Relaxed structures from a DFT study of interstitial Ni at the threading mixed (a+c) dislocation in GaN (P63mc)

They can include metastable forms and reference structures, such as a clean host or a free molecule. Learned potentials proposed many of the starting structures, and made any amorphous part.

The defect in the dipole's cell (Ga336N336Ni, charge +1, net moment 1 μB), relaxed in r2SCAN:
673
Lattice="19.2073 -19.3712 2.4399 18.9034 19.3712 -3.2153 0 0 10.3674" pbc="T T T"
N 21.725 9.21 -1.764
N 17.006 11.975 -1.803
N 23.36 11.99 -1.775
N 20.206 11.975 -1.719
N 15.654 14.818 -1.632
N 18.819 14.759 -1.58
N 21.974 14.757 -1.598
Ga 28.042 7.447 -1.517
Ga 13.707 10.122 -1.525
Ga 15.306 7.271 -1.367
Ga 26.459 10.16 -1.371
N 20.671 17.538 -1.378
N 17.503 17.57 -1.349
Ga 24.916 7.422 -1.207
Ga 16.922 10.097 -1.234
Ga 23.315 10.154 -1.168
Ga 15.41 12.921 -1.22
Ga 24.96 12.914 -1.171
Ga 26.615 4.718 -1.145
Ga 18.557 7.339 -1.129
Ga 21.763 7.384 -1.083
Ga 20.137 10.123 -1.122
Ga 18.625 12.888 -1.067
Ga 21.81 12.902 -1.056
Ga 23.501 4.651 -0.955
Ga 20.328 4.61 -0.922
Ga 17.273 15.695 -0.886
Ga 20.433 15.674 -0.88
Ga 28.589 2.092 -0.819
Ga 22.275 1.872 -0.664
Ga 25.427 1.933 -0.734
Ga 35.383 1.011 -0.566
Ga 32.211 1.256 -0.583
Ga 19.122 1.825 -0.644
Ga 19.133 18.459 -0.649
Ga 30.308 -0.508 -0.507
Ga 27.266 -0.747 -0.423
N 32.568 4.776 -0.379
N 7.087 4.644 -0.277
Ga 12.847 0.541 -0.131
Ga 34.171 3.786 -0.101
N 10.36 4.579 -0.108
N 8.861 7.394 -0.07
Ga 29.061 -3.336 0.025
Ga 9.89 0.845 0.037
Ga 3.595 0.926 0.08
Ga 6.75 0.917 0.054
N 10.522 10.194 0.083
N 12.122 7.319 0.228
Ga 16.767 -3.8 0.295
Ga 5.454 3.7 0.273
Ga 8.661 3.667 0.337
N 29.548 4.803 0.251
N 13.727 4.404 0.411
Ga 7.207 6.469 0.449
N 27.979 7.471 0.422
N 31.748 -4.479 0.549
N 13.749 10.131 0.45
Ga 11.931 3.573 0.562
Ga 10.427 6.411 0.643
N 15.339 7.267 0.606
N 26.41 10.184 0.573
N 12.197 -4.776 0.717
Ga 31.182 4.096 0.706
N 24.892 7.418 0.739
N 16.934 10.11 0.732
Ga 15.387 -6.591 0.817
Ga 31.37 -6.34 0.845
N 26.588 4.693 0.797
N 18.571 7.326 0.833
N 20.129 10.131 0.834
N 23.288 10.166 0.781
N 15.416 12.949 0.751
N 24.908 12.948 0.777
N 10.644 -7.442 0.879
N 17.123 4.501 0.923
Ga 29.603 6.609 0.873
N 21.761 7.375 0.87
Ga 12.081 9.19 0.877
N 18.604 12.912 0.893
N 21.773 12.929 0.897
N 20.353 4.581 1.037
N 23.51 4.628 0.995
Ga 13.677 6.281 1.028
N 33.537 -1.677 1.146
N 28.643 2.013 1.13
Ga 28.022 9.274 1.056
Ga 13.769 11.964 1.124
N 17.208 15.725 1.072
N 20.374 15.709 1.073
N 7.562 -7.391 1.24
Ga 13.837 -4.063 1.174
N 25.463 1.893 1.222
Ga 15.302 9.14 1.22
Ga 12.275 -6.587 1.327
N 9.235 -4.669 1.269
N 15.996 1.643 1.338
N 19.148 1.782 1.314
N 22.306 1.839 1.292
Ga 26.502 6.535 1.303
Ga 24.888 9.247 1.343
N 19.076 18.495 1.304
Ga 33.272 -3.579 1.422
N 30.292 -0.522 1.408
N 35.385 1.024 1.389
N 32.257 1.306 1.354
Ga 28.188 3.842 1.386
Ga 16.961 6.387 1.412
Ga 18.532 9.186 1.43
Ga 16.981 11.958 1.417
Ga 10.694 -9.243 1.493
N 6.187 -4.61 1.512
N 27.294 -0.799 1.517
Ga 20.195 6.446 1.55
Ga 23.372 6.481 1.513
Ga 21.732 9.22 1.468
Ga 20.193 11.966 1.508
Ga 23.363 11.988 1.46
Ga 15.567 14.778 1.532
N 11.204 -1.986 1.56
N 21.039 -0.96 1.62
N 24.184 -0.912 1.564
Ga 15.587 3.513 1.574
Ga 18.78 14.735 1.635
Ga 21.95 14.744 1.632
N 8.074 -1.848 1.693
N 14.751 -1.362 1.69
N 17.875 -1.053 1.698
Ga 18.799 3.651 1.732
Ga 21.985 3.701 1.748
Ga 25.122 3.747 1.657
Ga 9.173 -6.506 1.781
Ga 10.837 -3.823 1.848
N 4.924 -1.83 1.786
Ga 35.191 -0.849 1.844
N 12.826 0.572 1.798
N 34.143 3.854 1.832
Ga 20.643 17.518 1.847
N 22.956 -3.706 1.879
N 26.101 -3.661 1.859
N 29.211 -3.454 1.873
Ga 32.102 -0.607 1.93
Ga 27.12 1.071 1.938
Ga 17.477 17.542 1.871
N 19.828 -3.748 1.982
N 3.614 0.946 2.034
N 6.772 0.944 2.008
N 9.904 0.887 1.987
Ga 20.78 0.914 2.046
Ga 23.938 0.961 1.998
Ga 30.366 1.49 2.015
N 23.079 -14.722 2.132
N 21.598 -6.492 2.148
N 24.786 -6.465 2.108
Ga 7.788 -3.707 2.145
Ga 17.65 0.832 2.084
N 19.912 -14.718 2.205
N 24.826 -11.97 2.242
N 23.257 -9.231 2.232
N 28.038 -6.413 2.239
N 16.745 -3.882 2.23
Ga 28.961 -1.608 2.237
Ga 14.646 0.579 2.239
Ga 33.86 2.003 2.157
N 5.476 3.722 2.231
N 21.629 -11.982 2.264
N 20.082 -9.253 2.34
N 26.477 -9.203 2.288
N 18.455 -6.543 2.346
Ga 4.672 -3.689 2.283
Ga 22.664 -1.835 2.326
Ga 25.816 -1.775 2.28
N 8.692 3.703 2.3
N 16.787 -14.662 2.399
N 18.471 -11.974 2.429
Ga 19.519 -1.883 2.405
Ga 12.876 -1.401 2.399
Ga 9.717 -0.999 2.389
N 7.226 6.483 2.409
Ga 16.371 -2.037 2.514
Ga 3.385 -0.917 2.525
Ga 6.545 -0.926 2.469
N 11.967 3.603 2.521
N 31.06 3.745 2.515
Ga 19.644 -18.438 2.571
N 16.928 -9.263 2.606
Ga 21.435 -4.627 2.643
Ga 24.572 -4.588 2.584
Ga 27.787 -4.491 2.602
N 10.462 6.431 2.609
Ga 21.489 -15.677 2.742
N 15.332 -11.942 2.748
Ga 11.567 1.704 2.716
Ga 8.396 1.822 2.734
Ga 5.23 1.855 2.73
Ga 23.21 -7.377 2.8
Ga 26.413 -7.328 2.839
N 15.328 -6.563 2.755
N 31.392 -6.395 2.814
Ga 18.356 -4.689 2.83
Ga 2.069 1.853 2.764
N 29.544 6.535 2.81
Ga 18.352 -15.662 2.862
Ga 20.063 -12.916 2.944
Ga 23.222 -12.906 2.851
Ga 21.685 -10.156 2.921
Ga 24.862 -10.127 2.888
Ga 20.067 -7.416 2.923
Ga 7.103 4.613 2.946
Ga 32.669 4.673 2.87
N 12.113 9.194 2.854
Ga 28.071 -10.121 3.015
N 13.782 -9.244 3.002
N 13.716 -3.774 2.991
N 13.735 6.298 3.007
N 27.972 9.239 2.996
Ga 18.543 -10.167 3.107
Ga 29.646 -7.301 3.116
Ga 10.363 4.532 3.105
Ga 8.838 7.365 3.149
N 13.748 12.04 3.093
Ga 16.937 -12.886 3.181
N 12.202 -11.898 3.192
Ga 16.954 -7.446 3.217
N 26.448 6.486 3.246
N 15.321 9.163 3.193
N 12.211 -6.528 3.266
Ga 15.302 -4.725 3.312
N 28.094 3.74 3.326
N 24.859 9.229 3.289
Ga 10.448 10.14 3.307
Ga 15.407 -10.148 3.439
N 10.637 -9.209 3.434
N 33.211 -3.577 3.397
N 16.982 6.377 3.377
Ga 12.078 7.289 3.438
N 18.538 9.192 3.391
N 21.722 9.212 3.42
N 16.979 11.993 3.385
N 23.357 11.99 3.409
N 15.531 3.523 3.515
Ga 29.693 4.743 3.496
N 20.182 6.426 3.506
N 23.338 6.449 3.462
N 20.197 11.978 3.465
N 15.577 14.837 3.516
Ga 13.829 -12.803 3.591
Ga 31.629 -4.634 3.579
N 25.061 3.69 3.602
Ga 13.754 4.413 3.644
N 18.808 14.757 3.594
N 21.969 14.757 3.584
Ga 13.834 -7.449 3.66
N 9.11 -6.463 3.724
N 18.759 3.622 3.69
N 21.937 3.659 3.702
Ga 28.042 7.447 3.667
Ga 13.689 10.128 3.671
N 10.736 -3.736 3.782
N 35.134 -0.83 3.792
Ga 15.301 7.276 3.819
Ga 26.458 10.16 3.812
N 20.668 17.538 3.803
N 17.497 17.578 3.833
Ga 12.264 -10.11 3.862
N 32.09 -0.615 3.866
N 27.065 1 3.897
Ga 16.913 10.105 3.948
Ga 12.348 -4.729 3.964
N 17.603 0.791 4.033
N 20.729 0.865 3.999
N 23.881 0.908 3.953
N 30.296 1.338 3.953
Ga 26.615 4.716 4.039
Ga 24.916 7.422 3.977
Ga 23.314 10.154 4.016
Ga 15.377 12.934 3.972
Ga 24.958 12.914 4.013
Ga 10.711 -7.419 4.124
N 7.715 -3.655 4.09
N 33.847 2.073 4.106
Ga 17.078 4.551 4.137
Ga 18.553 7.343 4.055
Ga 21.762 7.384 4.101
Ga 20.134 10.124 4.062
Ga 18.617 12.887 4.12
Ga 21.806 12.902 4.128
N 4.609 -3.647 4.232
N 25.771 -1.833 4.237
N 28.914 -1.704 4.185
N 14.608 0.551 4.171
Ga 23.501 4.65 4.228
N 22.614 -1.887 4.279
Ga 33.488 -1.743 4.326
N 12.819 -1.322 4.334
N 9.655 -0.944 4.348
Ga 20.327 4.612 4.261
Ga 17.3 15.707 4.296
Ga 20.434 15.675 4.302
N 19.468 -1.939 4.359
N 6.482 -0.877 4.423
Ga 25.431 1.927 4.449
Ga 28.589 2.086 4.364
N 19.655 -18.418 4.526
Ga 7.588 -7.389 4.481
Ga 9.265 -4.693 4.514
N 24.534 -4.632 4.539
N 16.368 -2.117 4.463
N 3.325 -0.876 4.478
Ga 19.121 1.825 4.539
Ga 22.276 1.871 4.519
Ga 19.139 18.465 4.536
N 21.38 -4.673 4.592
N 27.722 -4.578 4.562
Ga 35.357 0.979 4.602
Ga 32.209 1.237 4.596
Ga 15.974 1.717 4.562
N 21.502 -15.659 4.695
Ga 6.179 -4.624 4.749
Ga 30.299 -0.525 4.671
N 11.502 1.794 4.674
N 2.016 1.891 4.717
N 5.184 1.896 4.683
N 8.355 1.874 4.69
N 18.35 -15.643 4.81
N 23.228 -12.893 4.805
N 24.863 -10.129 4.846
N 23.182 -7.398 4.754
N 26.404 -7.358 4.803
N 18.275 -4.75 4.773
Ga 11.151 -2.072 4.795
Ga 21.016 -0.921 4.848
Ga 24.162 -0.877 4.794
Ga 27.282 -0.775 4.755
N 32.571 4.776 4.804
N 20.051 -12.905 4.893
N 21.667 -10.158 4.871
N 20.017 -7.44 4.869
Ga 8.043 -1.88 4.921
Ga 14.722 -1.283 4.929
Ga 17.855 -0.993 4.921
N 7.087 4.645 4.908
N 28.083 -10.137 4.982
Ga 4.896 -1.85 5.014
N 16.905 -12.87 5.121
N 18.504 -10.171 5.051
N 29.639 -7.374 5.078
Ga 22.931 -3.674 5.109
Ga 26.08 -3.626 5.081
Ga 29.191 -3.469 5.09
Ga 12.847 0.541 5.053
Ga 34.169 3.778 5.081
N 10.361 4.582 5.077
N 8.862 7.4 5.117
N 16.882 -7.481 5.159
N 15.181 -4.819 5.248
Ga 19.814 -3.71 5.216
Ga 9.889 0.846 5.22
Ga 6.748 0.917 5.238
Ga 18.12 -17.5 5.286
Ga 24.756 -6.436 5.333
N 30.923 -4.548 5.301
Ga 3.59 0.925 5.263
N 10.518 10.214 5.282
Ga 19.96 -14.754 5.441
Ga 23.112 -14.749 5.362
N 15.349 -10.171 5.379
Ga 21.591 -6.466 5.381
Ga 27.967 -6.383 5.449
N 29.548 4.804 5.434
N 12.123 7.331 5.412
N 13.758 -12.856 5.53
Ga 21.655 -11.993 5.498
Ga 24.831 -11.98 5.469
Ga 23.256 -9.221 5.463
Ga 26.451 -9.2 5.509
Ga 16.767 -3.8 5.479
Ga 5.453 3.7 5.458
Ga 8.661 3.669 5.521
Ga 16.859 -14.712 5.639
Ga 20.104 -9.244 5.577
N 13.757 -7.487 5.599
Ga 18.474 -6.515 5.587
N 13.726 4.409 5.595
Ga 7.208 6.472 5.635
N 27.979 7.472 5.606
N 13.735 10.188 5.64
Ga 18.521 -11.991 5.669
Ga 11.931 3.576 5.746
N 12.2 -10.144 5.801
Ga 16.974 -9.273 5.848
Ga 31.221 -6.5 5.843
Ga 10.429 6.417 5.827
N 15.333 7.283 5.79
N 26.41 10.183 5.756
N 12.197 -4.776 5.901
Ga 31.184 4.099 5.885
N 24.892 7.418 5.922
N 16.933 10.118 5.912
N 15.418 12.987 5.938
Ga 15.396 -11.98 5.99
Ga 15.386 -6.591 6.001
N 26.588 4.694 5.98
N 18.569 7.329 6.016
N 20.128 10.131 6.018
N 23.288 10.165 5.965
N 24.909 12.947 5.961
N 10.643 -7.442 6.062
N 17.121 4.506 6.106
Ga 29.604 6.61 6.056
N 21.76 7.375 6.054
Ga 12.083 9.207 6.064
N 18.608 12.916 6.078
N 21.775 12.928 6.08
Ga 13.839 -9.275 6.246
N 20.352 4.582 6.22
N 23.51 4.628 6.178
Ga 13.676 6.288 6.213
Ga 28.022 9.274 6.239
N 17.275 15.74 6.245
N 33.53 -1.623 6.291
N 28.643 2.017 6.314
Ga 13.737 12.05 6.324
N 20.398 15.712 6.254
Ga 12.271 -11.938 6.436
N 7.56 -7.391 6.423
Ga 13.836 -4.063 6.357
N 25.462 1.894 6.405
Ga 15.295 9.163 6.403
Ga 12.274 -6.587 6.51
N 9.234 -4.669 6.453
N 32.257 1.315 6.537
N 15.996 1.644 6.522
N 19.147 1.784 6.497
N 22.305 1.84 6.475
Ga 26.502 6.535 6.486
Ga 24.888 9.247 6.527
N 19.099 18.504 6.487
N 30.296 -0.516 6.594
N 35.387 1.049 6.559
Ga 28.188 3.845 6.568
Ga 16.958 6.394 6.595
Ga 18.53 9.188 6.614
Ga 16.981 11.96 6.6
Ga 23.365 11.986 6.643
Ga 10.694 -9.244 6.677
N 6.185 -4.61 6.695
N 11.204 -1.985 6.744
N 24.181 -0.91 6.747
N 27.289 -0.798 6.7
Ga 20.193 6.447 6.733
Ga 23.372 6.481 6.696
Ga 21.732 9.219 6.652
Ga 20.195 11.965 6.693
Ga 33.523 -3.412 6.808
N 21.038 -0.959 6.803
Ga 15.588 3.515 6.759
Ga 25.122 3.748 6.839
Ga 18.819 14.737 6.831
Ga 21.964 14.742 6.818
Ga 15.687 14.778 6.797
N 8.073 -1.848 6.876
N 14.751 -1.361 6.874
N 17.875 -1.053 6.882
Ga 18.798 3.653 6.915
Ga 21.984 3.702 6.932
Ga 9.172 -6.506 6.964
Ga 10.836 -3.823 7.031
N 26.093 -3.653 7.041
N 29.13 -3.421 7.01
N 4.923 -1.83 6.969
Ga 35.214 -0.803 7.022
N 12.826 0.573 6.981
N 34.143 3.861 7.015
Ga 20.658 17.519 7.034
N 22.953 -3.705 7.062
Ga 32.098 -0.581 7.127
Ga 27.118 1.076 7.115
Ga 17.508 17.555 7.063
N 18.064 -17.46 7.237
Ni 30.606 -4.569 7.249
N 19.827 -3.748 7.165
N 3.615 0.948 7.217
N 6.771 0.945 7.191
N 9.903 0.888 7.171
Ga 20.779 0.915 7.229
Ga 23.936 0.963 7.181
Ga 30.37 1.514 7.199
N 23.077 -14.723 7.316
N 21.597 -6.492 7.333
N 24.784 -6.462 7.293
Ga 7.787 -3.707 7.328
Ga 17.65 0.833 7.268
Ga 33.861 2.013 7.343
N 19.907 -14.723 7.389
N 21.627 -11.984 7.448
N 24.827 -11.969 7.427
N 23.256 -9.231 7.417
N 28.027 -6.389 7.42
N 16.745 -3.882 7.414
Ga 28.947 -1.575 7.401
Ga 14.646 0.58 7.422
N 5.479 3.725 7.415
N 20.081 -9.254 7.524
N 26.477 -9.199 7.472
N 18.455 -6.543 7.53
Ga 4.671 -3.689 7.465
Ga 22.662 -1.834 7.509
Ga 25.807 -1.768 7.462
N 8.693 3.706 7.483
N 16.784 -14.666 7.582
N 18.471 -11.976 7.613
Ga 19.518 -1.883 7.589
Ga 12.876 -1.401 7.583
Ga 9.717 -0.999 7.573
N 7.235 6.495 7.595
Ga 16.371 -2.037 7.698
Ga 3.386 -0.916 7.708
Ga 6.545 -0.925 7.652
N 11.967 3.604 7.705
N 31.059 3.744 7.695
Ga 19.634 -18.444 7.753
N 16.928 -9.263 7.789
Ga 21.433 -4.627 7.826
Ga 24.563 -4.587 7.764
Ga 27.728 -4.482 7.798
N 10.466 6.437 7.792
Ga 21.486 -15.679 7.926
N 15.333 -11.943 7.931
N 15.329 -6.563 7.939
N 31.349 -6.3 7.862
Ga 11.567 1.705 7.9
Ga 8.396 1.824 7.918
Ga 2.072 1.855 7.948
Ga 5.232 1.857 7.913
Ga 18.345 -15.672 8.043
Ga 23.222 -12.906 8.035
Ga 23.209 -7.377 7.985
Ga 26.413 -7.326 8.024
Ga 18.356 -4.689 8.013
N 29.545 6.536 7.994
N 12.126 9.199 8.034
Ga 20.061 -12.919 8.127
Ga 21.685 -10.157 8.104
Ga 24.862 -10.125 8.072
Ga 20.067 -7.417 8.106
Ga 7.107 4.62 8.13
Ga 32.668 4.675 8.053
Ga 28.071 -10.111 8.209
N 13.783 -9.245 8.185
N 13.717 -3.774 8.174
N 13.736 6.298 8.191
N 27.973 9.24 8.179
Ga 18.542 -10.168 8.291
Ga 29.663 -7.264 8.314
Ga 10.363 4.535 8.289
Ga 8.851 7.385 8.332
N 13.784 12.015 8.297
Ga 16.936 -12.89 8.364
N 12.203 -11.899 8.376
Ga 16.954 -7.446 8.401
N 12.212 -6.528 8.449
N 26.449 6.487 8.429
N 15.336 9.151 8.372
Ga 15.302 -4.725 8.496
N 28.094 3.743 8.509
N 24.86 9.229 8.472
Ga 10.494 10.201 8.483
Ga 15.408 -10.148 8.623
N 10.637 -9.209 8.618
N 16.986 6.373 8.56
N 23.339 6.449 8.645
Ga 12.08 7.294 8.621
N 18.545 9.186 8.574
N 33.46 -3.417 8.688
N 15.532 3.523 8.699
Ga 29.693 4.745 8.68
N 20.185 6.424 8.689
Ga 13.83 -12.804 8.774
Ga 13.834 -7.449 8.844
N 25.061 3.692 8.785
Ga 13.754 4.413 8.827
N 9.111 -6.463 8.907
N 18.761 3.621 8.873
N 21.938 3.659 8.885
Ga 12.265 -10.11 9.045
N 10.738 -3.736 8.966
N 35.196 -0.771 8.97
Ga 12.349 -4.729 9.148
Ga 31.806 -4.248 9.115
N 32.112 -0.605 9.06
N 23.881 0.909 9.137
N 27.062 1.011 9.075
N 30.299 1.347 9.136
N 17.603 0.791 9.217
N 20.729 0.865 9.182
Ga 10.712 -7.42 9.308
N 7.719 -3.655 9.273
N 33.856 2.081 9.293
Ga 17.08 4.549 9.32
N 4.618 -3.647 9.414
N 25.772 -1.827 9.42
N 28.908 -1.672 9.36
N 14.608 0.551 9.355
N 19.468 -1.939 9.543
N 22.615 -1.887 9.463
N 12.82 -1.323 9.517
N 9.656 -0.944 9.532
N 16.369 -2.117 9.647
Ga 33.582 -1.625 9.58
N 6.486 -0.877 9.606
N 19.655 -18.415 9.708
Ga 7.589 -7.389 9.665
Ga 9.267 -4.693 9.698
N 24.539 -4.632 9.719
N 3.335 -0.874 9.661
Ga 15.974 1.716 9.746
N 21.382 -4.673 9.775
N 27.751 -4.553 9.755
N 21.503 -15.657 9.879
N 23.192 -7.395 9.939
Ga 6.184 -4.625 9.933
N 11.503 1.793 9.857
N 2.024 1.894 9.9
N 5.187 1.897 9.866
N 8.356 1.873 9.873
N 18.351 -15.636 9.991
N 23.233 -12.889 9.988
N 24.874 -10.12 10.03
N 26.435 -7.34 9.989
N 18.277 -4.75 9.956
Ga 11.152 -2.073 9.979
Ga 21.015 -0.921 10.033
Ga 24.158 -0.874 9.98
N 20.054 -12.902 10.076
N 21.671 -10.155 10.055
N 20.021 -7.439 10.053
Ga 8.045 -1.881 10.104
Ga 14.722 -1.283 10.112
Ga 17.856 -0.993 10.105
N 18.506 -10.169 10.235
N 28.111 -10.1 10.173
Ga 4.902 -1.851 10.199
N 16.906 -12.868 10.305
N 16.884 -7.48 10.343
N 29.758 -7.246 10.293
Ga 22.931 -3.673 10.295
Ga 26.063 -3.616 10.28
N 15.182 -4.819 10.432
Ga 19.816 -3.71 10.4
Ga 18.126 -17.489 10.468
Ga 23.115 -14.747 10.546
Ga 24.77 -6.435 10.519
Ga 19.962 -14.75 10.624
N 15.349 -10.17 10.563
Ga 23.262 -9.218 10.647
Ga 21.596 -6.466 10.565
Ga 28.012 -6.37 10.646
N 13.758 -12.856 10.714
Ga 21.658 -11.991 10.681
Ga 24.836 -11.974 10.653
Ga 26.463 -9.188 10.695
Ga 16.86 -14.708 10.823
Ga 20.107 -9.243 10.761
N 13.758 -7.487 10.783
Ga 18.476 -6.515 10.771
Ga 18.522 -11.99 10.853
N 12.201 -10.143 10.984
Ga 16.975 -9.273 11.031
Ga 15.395 -11.979 11.173
Ga 13.84 -9.274 11.43
Ga 12.271 -11.936 11.62
N 18.082 -17.442 12.421
